Relaxed structures from a DFT study of an As dangling bond (backed by one As, one Ga and one In) near the interface of Al2O3 on As-terminated In0.5Ga0.5As(001)

They can include metastable forms and reference structures, such as a clean host or a free molecule. Learned potentials proposed many of the starting structures, and made any amorphous part.

A reaction's end (Al58As56FGa24H3In24O81), relaxed in HSE06:
247
Lattice="11.849 0 0 0 11.7451 0 -0.5169 -0.4714 31.2563" pbc="T T T"
As 0.963 0.773 0.249
As 7.944 2.128 0.211
As 4.153 4.732 0.2
As 8.164 7.784 0.251
As 10.691 4.863 0.394
H 5.259 5.763 0.37
As 0.682 6.543 0.485
As 3.483 9.354 0.643
As 9.672 9.714 0.686
In 5.827 8.757 1.528
In 0.009 2.8 1.565
Ga 2.69 11.493 1.598
Ga 8.55 0.103 1.69
In 5.723 2.972 1.679
Ga 9.036 5.949 1.847
Ga 2.649 5.758 1.889
In 11.734 8.593 1.974
As 4.157 1.31 3.018
As 10.131 1.422 3.096
As 7.408 4.429 3.1
As 4.232 7.22 3.167
As 7.35 10.182 3.15
As 1.463 4.148 3.298
As 1.444 10.158 3.316
As 10.155 7.257 3.545
Ga 8.724 2.851 4.573
In 5.739 11.668 4.615
Ga 2.888 2.735 4.675
In 5.745 5.738 4.683
Ga 2.859 8.658 4.679
In 11.62 11.64 4.661
In 11.766 5.641 4.801
Ga 8.693 8.759 4.781
As 1.449 1.312 6.125
As 7.361 1.378 6.079
As 4.192 10.173 6.131
As 4.208 4.221 6.161
As 10.059 4.235 6.17
As 1.49 7.206 6.17
As 7.309 7.24 6.165
As 10.081 10.2 6.203
Ga 8.703 -0.073 7.608
In 5.795 2.783 7.645
In 11.707 2.782 7.61
Ga 2.826 5.714 7.606
Ga 8.704 5.765 7.607
In 11.701 8.672 7.62
Ga 2.804 11.602 7.614
In 5.749 8.714 7.655
As 4.177 1.318 9.1
As 10.094 1.34 9.08
As 1.432 4.282 9.072
As 7.351 4.303 9.099
As 4.163 7.189 9.075
As 10.075 7.219 9.086
As 1.441 10.143 9.096
As 7.36 10.197 9.092
Ga 2.802 2.815 10.534
Ga 8.744 2.83 10.526
In 11.648 5.715 10.549
Ga 2.792 8.63 10.546
In -0.167 -0.129 10.555
In 5.778 -0.122 10.609
In 5.726 5.744 10.584
Ga 8.718 8.72 10.562
As 1.401 1.394 11.995
As 7.382 1.417 12.026
As 1.38 7.181 12.008
As 7.321 7.239 12.011
As 4.205 10.061 11.995
As 10.098 4.222 12.051
As 4.147 4.251 12.063
As 10.103 10.173 12.05
Ga 2.811 -0.146 13.305
Ga 8.67 5.72 13.409
Ga 8.777 -0.012 13.487
Ga 2.689 5.682 13.488
In -0.171 8.66 13.517
In -0.154 2.799 13.605
In 5.808 2.847 13.564
In 5.767 8.649 13.601
As 4.149 1.259 14.799
As 1.442 10.26 14.82
As 4.025 7.129 14.94
As 9.985 7.149 14.878
As 7.418 10.281 14.896
As 10.14 1.352 15.149
As 1.39 4.262 15.143
As 7.323 4.429 15.061
Ga 8.795 8.792 16.316
Ga 2.859 8.87 16.281
In 5.635 -0.189 16.373
Ga 2.783 2.538 16.414
Ga 8.708 2.943 16.475
In 11.53 5.795 16.492
In -0.073 -0.22 16.608
In 5.521 5.726 16.582
As 0.751 7.991 17.492
As 6.584 7.982 17.51
H 8.433 0.337 17.737
As 2.134 0.585 17.788
As 7.323 1.372 17.766
As 4.567 3.518 17.762
As 10.655 9.484 17.916
As 4.69 9.611 17.863
As 9.989 4.511 18.244
H 1.078 7.703 18.943
Al 3.001 3.945 19.448
O 9.584 -0.245 19.749
O 1.4 4.655 19.754
O 6.869 5.9 19.828
Al -0.173 3.736 19.866
Al 6.905 7.843 19.909
O -0.018 1.949 19.967
Al 8.624 5.712 19.975
Al 1.557 1.042 20.088
Al 7.453 1.74 20.199
O 6.927 9.611 20.199
O 4.499 0.348 20.319
O 8.765 7.485 20.397
Al 10.388 1.041 20.509
O 9.122 2.329 20.524
Al 8.313 10.67 20.526
O 3.811 5.161 20.564
Al 5.605 10.815 20.616
O 2.736 2.492 20.666
O 6.081 2.787 20.712
Al 4.488 1.955 20.773
O 7.102 0.163 20.944
Al 5.464 5.745 20.877
Al 2.12 5.834 21.047
O 5.439 7.51 21.088
O 1.113 -0.135 21.284
O 2.62 7.515 21.41
O 11.134 3.864 21.585
O 8.731 4.954 21.599
O 0.381 6.38 21.6
Al 9.82 8.245 21.665
O -0.331 8.879 21.857
O 9.115 9.872 21.885
Al 9.326 3.319 22.014
Al 4.128 8.313 22.012
O 4.712 10.031 22.01
O 10.487 0.728 22.284
O 6.231 5.121 22.402
Al 1.065 7.843 22.393
Al 0.62 10.394 22.38
O 4.405 2.646 22.505
Al 6.168 3.321 22.464
O 1.977 4.751 22.498
O 7.782 2.543 22.642
Al 0.179 4.978 22.628
Al 2.699 3.184 22.733
Al 7.912 5.884 22.919
O 9.245 7.166 22.984
O 1.902 9.388 23.037
Al 9.713 10.836 23.238
Al 11.399 1.83 23.338
O 1.224 2.414 23.303
Al 4.772 10.968 23.577
O 10.092 2.991 23.665
O 4.086 7.716 23.716
O 5.878 0.737 23.76
O 11.386 10.724 23.838
O 8.448 0.015 24.017
Al 7.458 1.479 24.019
O 3.522 0.506 24.111
O 1.224 7.276 24.087
O 7.068 7.022 24.249
O 6.11 3.146 24.315
O 11.434 5.156 24.312
Al 4.62 1.932 24.433
O 8.308 4.841 24.376
O 6.101 9.985 24.36
O 9.012 9.43 24.528
O 3.207 3.29 24.604
Al 8.781 7.706 24.625
Al 2.558 8.556 24.56
Al 5.368 7.175 24.787
O 3.739 9.962 24.845
Al 9.949 4.276 24.893
O -0.044 1.391 25.013
Al 7.673 10.444 24.952
Al 6.665 4.639 25.093
Al 1.51 2.386 25.199
O 5.09 5.468 25.255
Al 0.812 6.057 25.322
Al -0.152 -0.291 25.424
Al 2.998 -0.303 25.665
O 7.888 1.662 25.807
Al 3.582 4.6 25.8
O 2.473 5.898 25.938
O 9.574 6.962 25.94
Al 5.286 9.84 25.986
O 1.338 10.742 25.955
O 0.978 3.692 26.223
O 2.443 1.301 26.267
O 4.921 1.974 26.254
O 5.306 8.081 26.315
O 2.204 8.432 26.313
O 9.851 3.439 26.44
O 10.32 0.033 26.518
Al 9.51 1.648 26.619
O 7.056 10.274 26.582
Al 6.538 2.341 26.739
O 6.805 4.103 26.742
O 0.294 6.684 26.907
O 4.382 11.105 26.871
Al 10.589 7.533 27.222
O 11.131 9.232 27.259
O 3.488 3.845 27.444
Al 1.116 9.548 27.351
Al 3.477 2.028 27.524
Al 2.139 6.981 27.465
Al 1.094 3.652 27.965
Al 5.194 7.609 28.05
Al 10.591 10.774 28.041
O 3.818 6.52 28.245
Al 7.642 10.026 28.242
Al 9.676 3.713 28.288
Al 6.742 4.837 28.346
O 8.321 8.459 28.318
O 9.348 1.948 28.378
O 6.866 2.019 28.404
O 6.563 6.566 28.448
O 0.437 11.098 28.404
O 1.826 2.116 28.597
Al 4.721 11.214 28.634
O 11.339 4.102 28.663
O 1.673 5.272 28.705
O 1.768 8.433 28.655
O 8.983 11.14 28.666
O 8.447 4.909 28.756
O 10.314 6.744 28.803
O 4.686 9.147 28.775
O 4.422 1.332 28.893
Al 3.596 4.884 28.962
O 6.503 11.173 29.017
Al 8.426 6.877 29.067
Al 7.967 0.813 29.182
O 5.403 4.087 29.202
O 2.957 11.026 29.181
Al 1.533 0.446 29.344
Al -0.106 5.732 29.327
Al 3.048 9.265 29.579
Al 5.642 2.348 29.674
F 10.028 9.375 30.377
